Relaxed point defects in C5TiTaSc4 (Cm)

Each is one defect in a periodic cell, named by the atoms that it adds and removes. Nearby atoms may have rearranged, and its site needn't be the most stable one. Unless it was free, the lattice is the bulk crystal's, which may come from another functional.

N in place of one C atom (C24NSc20Ta5Ti5, net moment 5.1 μB), relaxed in r2SCAN:
55
Lattice="-7.6826 0 5.3248 -1.2451 -4.8934 10.513 -2.4903 0 21.0261" pbc="T T T"
Ti -5.962 -0.001 4.155
Ta -3.745 0 6.458
Sc -1.142 -1.746 6.556
C -3.063 -1.518 7.904
Sc -2.122 -3.138 9.215
Sc -4.949 -1.757 9.245
Ti -7.986 -0.002 9.437
C -4.082 -3.421 10.53
C -6.907 -1.495 10.549
C -1.252 -1.499 10.509
Ta -2.937 -4.883 11.721
Sc -6.001 -3.144 11.848
Sc -3.173 -1.746 11.819
C -2.273 -3.385 13.12
C -7.921 -3.376 13.193
C -5.097 -1.521 13.16
Sc -4.156 -3.141 14.485
Sc -6.981 -1.754 14.509
Ti -4.377 0 14.645
C -3.293 -4.891 15.801
C -6.114 -3.397 15.796
C -3.289 -1.499 15.766
Ta -2.157 -0.001 16.945
Ta -7.819 -0.002 16.987
Sc -8.026 -3.148 17.122
Sc -2.385 -3.144 17.069
Sc -5.209 -1.745 17.084
C -4.315 -3.363 18.422
C -7.118 -1.517 18.45
Sc -3.377 -1.752 19.738
Sc -6.178 -3.114 19.77
Sc -9.02 -1.759 19.779
Ti -3.601 -4.893 19.877
C -2.506 -3.384 21.022
N -5.317 -1.552 21.047
C -2.515 -0.002 21.045
C -5.328 -4.887 21.066
C -8.139 -3.384 21.064
C -8.142 -0.005 21.089
Ta -7.015 -4.891 22.248
Sc -4.432 -3.127 22.323
Sc -7.232 -1.742 22.352
C -3.532 -1.526 23.644
C -6.336 -3.36 23.666
C -9.167 -1.519 23.708
Sc -8.226 -3.135 25.022
Sc -5.404 -1.754 25.006
C -7.368 -4.891 26.334
C -4.535 -3.399 26.289
C -7.359 -1.499 26.318
Sc -6.457 -3.149 27.608
Sc -9.276 -1.75 27.637
C -8.374 -3.386 28.969
Sc -10.27 -3.138 30.293
Ti -7.685 -4.886 30.402
